Relaxed structures: R-3m Sb2Te3(0001) on F-43m BeSe(110)

5 cells of Sb2Te3(0001) on 4 of BeSe(110), with [10-10] along [1-10]; the film is strained by −1.7% and −3.7% in the plane and +2.8% along its normal. The learned potential PET-MAD placed the film on the substrate, for up to three pairs of terminations. DFT then relaxed up to 6 Å on each side of the interface, with the rest of the substrate held and the rest of the film rigid, and the same atoms of each slab alone.

The interface (40 Be, 30 Sb, 40 Se and 45 Te atoms), relaxed in r2SCAN+rVV10:
155
Lattice="-7.291 0 0 -3.6455 -10.311 0 0 0 64" pbc="T T F"
Se -7.289 -9.103 7.643
Se -3.643 -9.103 7.643
Se -7.289 -3.948 7.643
Se -3.643 -3.948 7.643
Be -9.112 -8.102 8.191
Be -5.466 -8.102 8.191
Be -5.466 -2.946 8.191
Be -1.821 -2.946 8.191
Be -7.288 -10.3 9.521
Be -3.643 -10.3 9.521
Be -7.288 -5.144 9.521
Be -3.643 -5.144 9.521
Se -9.112 -6.44 9.584
Se -5.467 -6.44 9.584
Se -5.467 -1.284 9.584
Se -1.821 -1.284 9.584
Se -7.29 -9.031 11.391
Se -3.645 -9.031 11.391
Be -9.112 -7.738 11.412
Be -5.467 -7.738 11.412
Se -7.29 -3.875 11.391
Se -3.645 -3.875 11.391
Be -5.467 -2.582 11.412
Be -1.821 -2.582 11.412
Se -9.114 -6.444 13.212
Se -5.468 -6.444 13.212
Be -7.291 -5.155 13.212
Be -3.646 -5.155 13.212
Se -5.468 -1.289 13.212
Se -1.823 -1.289 13.212
Be -3.646 0 13.212
Be 0 0 13.212
Se -7.291 -9.022 15.035
Se -3.646 -9.022 15.035
Be -9.114 -7.733 15.035
Be -5.468 -7.733 15.035
Se -7.291 -3.867 15.035
Se -3.646 -3.867 15.035
Be -5.468 -2.578 15.035
Be -1.823 -2.578 15.035
Se -9.114 -6.444 16.857
Se -5.468 -6.444 16.857
Be -7.291 -5.155 16.857
Be -3.646 -5.155 16.857
Se -5.468 -1.289 16.857
Se -1.823 -1.289 16.857
Be -3.646 0 16.857
Be 0 0 16.857
Se -7.291 -9.022 18.68
Se -3.646 -9.022 18.68
Be -9.114 -7.733 18.68
Be -5.468 -7.733 18.68
Se -7.291 -3.867 18.68
Se -3.646 -3.867 18.68
Be -5.468 -2.578 18.68
Be -1.823 -2.578 18.68
Se -9.114 -6.454 20.506
Se -5.468 -6.455 20.506
Be -7.291 -5.159 20.486
Be -3.646 -5.159 20.485
Se -5.468 -1.299 20.506
Se -1.823 -1.299 20.506
Be -7.291 -0.004 20.485
Be -3.646 -0.002 20.487
Se -7.291 -9.013 22.319
Se -3.645 -9.017 22.316
Se -7.291 -3.858 22.318
Se -3.646 -3.86 22.316
Be -9.115 -7.722 22.376
Be -5.467 -7.723 22.375
Be -5.466 -2.566 22.376
Be -1.825 -2.566 22.376
Be -7.29 -5.489 23.739
Be -3.645 -5.49 23.736
Be -7.291 -0.343 23.729
Be -3.645 -0.326 23.75
Se -9.113 -6.518 24.246
Se -5.468 -6.52 24.245
Se -5.465 -1.363 24.248
Se -1.826 -1.365 24.246
Te -7.278 -9.594 27.455
Te -3.633 -7.579 27.503
Te -7.276 -5.447 27.508
Te -3.636 -3.445 27.456
Te -7.278 -1.355 27.544
Sb -6.046 -7.55 29.218
Sb -2.413 -5.476 29.218
Sb -2.414 -1.358 29.204
Sb -9.693 -9.601 29.256
Sb -6.043 -3.422 29.256
Te -4.827 -9.61 31.24
Te -8.473 -3.416 31.247
Te -8.467 -7.536 31.278
Te -4.824 -5.491 31.265
Te -4.822 -1.357 31.291
Sb -7.233 -9.602 33.294
Sb -3.587 -7.54 33.294
Sb -7.233 -5.477 33.294
Sb -3.587 -3.415 33.294
Sb -7.233 -1.353 33.294
Te -9.657 -9.604 35.045
Te -6.011 -7.542 35.045
Te -2.366 -5.48 35.045
Te -6.011 -3.418 35.045
Te -2.366 -1.356 35.045
Te -4.831 -9.602 38.153
Te -8.477 -7.54 38.153
Te -4.831 -5.478 38.153
Te -8.477 -3.415 38.153
Te -4.831 -1.353 38.153
Sb -7.25 -9.602 39.9
Sb -3.604 -7.54 39.9
Sb -7.25 -5.478 39.9
Sb -3.604 -3.415 39.9
Sb -7.25 -1.353 39.9
Te -9.674 -9.603 41.931
Te -6.028 -7.541 41.931
Te -2.383 -5.479 41.931
Te -6.028 -3.417 41.931
Te -2.383 -1.355 41.931
Sb -4.803 -9.602 43.962
Sb -8.448 -7.54 43.962
Sb -4.803 -5.477 43.962
Sb -8.448 -3.415 43.962
Sb -4.803 -1.353 43.962
Te -7.226 -9.604 45.712
Te -3.581 -7.542 45.712
Te -7.226 -5.48 45.712
Te -3.581 -3.418 45.712
Te -7.226 -1.356 45.712
Te -9.692 -9.602 48.82
Te -6.046 -7.54 48.82
Te -2.401 -5.478 48.82
Te -6.046 -3.415 48.82
Te -2.401 -1.353 48.82
Sb -4.819 -9.602 50.567
Sb -8.465 -7.54 50.567
Sb -4.819 -5.478 50.567
Sb -8.465 -3.415 50.567
Sb -4.819 -1.353 50.567
Te -7.23 -9.602 52.592
Te -3.585 -7.539 52.592
Te -7.23 -5.477 52.592
Te -3.585 -3.415 52.592
Te -7.23 -1.353 52.592
Sb -9.637 -9.598 54.618
Sb -5.992 -7.536 54.618
Sb -2.347 -5.474 54.618
Sb -5.992 -3.412 54.618
Sb -2.347 -1.35 54.618
Te -4.764 -9.604 56.361
Te -8.41 -7.542 56.361
Te -4.764 -5.479 56.361
Te -8.41 -3.417 56.361
Te -4.764 -1.355 56.361

The strained slab of R-3m Sb2Te3(0001) alone (30 Sb and 45 Te atoms), relaxed in r2SCAN+rVV10:
75
Lattice="-7.291 0 0 -3.6455 -10.311 0 0 0 43.2" pbc="T T F"
Te -7.287 -9.61 7.171
Te -3.641 -7.549 7.172
Te -7.287 -5.486 7.171
Te -3.64 -3.422 7.173
Te -7.286 -1.361 7.169
Sb -9.695 -9.61 8.912
Sb -6.051 -7.547 8.912
Sb -2.404 -5.485 8.912
Sb -6.051 -3.422 8.911
Sb -2.404 -1.36 8.912
Te -4.82 -9.608 10.942
Te -8.468 -7.547 10.94
Te -4.823 -5.483 10.94
Te -8.467 -3.422 10.942
Te -4.821 -1.36 10.94
Sb -7.226 -9.607 12.965
Sb -3.58 -7.544 12.965
Sb -7.226 -5.482 12.965
Sb -3.58 -3.42 12.965
Sb -7.226 -1.358 12.965
Te -9.65 -9.609 14.715
Te -6.004 -7.547 14.715
Te -2.359 -5.485 14.715
Te -6.004 -3.423 14.715
Te -2.359 -1.36 14.715
Te -4.824 -9.607 17.823
Te -8.47 -7.545 17.823
Te -4.824 -5.482 17.823
Te -8.47 -3.42 17.823
Te -4.824 -1.358 17.823
Sb -7.243 -9.607 19.57
Sb -3.597 -7.545 19.57
Sb -7.243 -5.482 19.57
Sb -3.597 -3.42 19.57
Sb -7.243 -1.358 19.57
Te -9.667 -9.608 21.601
Te -6.022 -7.546 21.601
Te -2.376 -5.484 21.601
Te -6.022 -3.422 21.601
Te -2.376 -1.359 21.601
Sb -4.796 -9.607 23.632
Sb -8.441 -7.544 23.632
Sb -4.796 -5.482 23.632
Sb -8.441 -3.42 23.632
Sb -4.796 -1.358 23.632
Te -7.22 -9.609 25.382
Te -3.574 -7.547 25.382
Te -7.22 -5.485 25.382
Te -3.574 -3.423 25.382
Te -7.22 -1.36 25.382
Te -9.685 -9.607 28.49
Te -6.039 -7.545 28.49
Te -2.394 -5.482 28.49
Te -6.039 -3.42 28.49
Te -2.394 -1.358 28.49
Sb -4.813 -9.607 30.237
Sb -8.458 -7.545 30.237
Sb -4.813 -5.482 30.237
Sb -8.458 -3.42 30.237
Sb -4.813 -1.358 30.237
Te -7.223 -9.606 32.262
Te -3.578 -7.544 32.262
Te -7.223 -5.482 32.262
Te -3.578 -3.42 32.262
Te -7.223 -1.358 32.262
Sb -9.631 -9.603 34.289
Sb -5.985 -7.541 34.289
Sb -2.34 -5.479 34.289
Sb -5.985 -3.417 34.289
Sb -2.34 -1.355 34.289
Te -4.758 -9.609 36.031
Te -8.403 -7.546 36.031
Te -4.758 -5.484 36.031
Te -8.403 -3.422 36.031
Te -4.758 -1.36 36.031
